Relaxed surfaces of UCoGeH2 (P63/mmc)

Miller indices refer to the conventional cell with roughly a = 4.1 Å, c = 7.6 Å. A slab's termination, or an adsorbate's site, needn't be the most stable one. Unless it was free, the lattice is the bulk crystal's, which may come from another functional.

A (10-12) slab (8 Co, 8 Ge, 16 H and 8 U atoms, net moment 9 μB), relaxed in PBEsol:
40
Lattice="4.022 0 0 0 10.4075 0 0 0 25.3421" pbc="T T F"
H 2.011 9.538 8.041
H 0 3.838 8.066
H 2.011 7.817 8.082
Ge 0 1.214 8.355
U 0 8.601 8.912
U 2.011 3.251 9.006
Ge 0 5.437 8.989
Co 2.011 6.508 9.016
Co 2.011 0.308 9.06
H 0 2.824 9.973
H 2.011 1.427 10.274
H 0 7.229 10.697
Ge 2.011 9.295 10.917
Co 0 4.089 11.02
U 2.011 6.258 11.276
U 0 1.057 11.422
Co 0 8.457 11.683
Ge 2.011 3.271 11.882
H 0 5.298 12.044
H 2.011 0.626 12.508
H 0 9.614 12.834
H 2.011 4.942 13.299
Ge 0 6.969 13.46
Co 2.011 1.782 13.659
U 2.011 9.183 13.92
U 0 3.982 14.066
Co 2.011 6.151 14.322
Ge 0 0.944 14.425
H 2.011 3.011 14.645
H 0 8.813 15.068
H 2.011 7.416 15.369
Co 0 3.732 16.326
U 0 6.989 16.336
Co 0 9.932 16.282
U 2.011 1.639 16.43
Ge 2.011 4.803 16.354
Ge 2.011 9.026 16.988
H 0 0.702 17.301
H 0 2.423 17.26
H 2.011 6.402 17.276
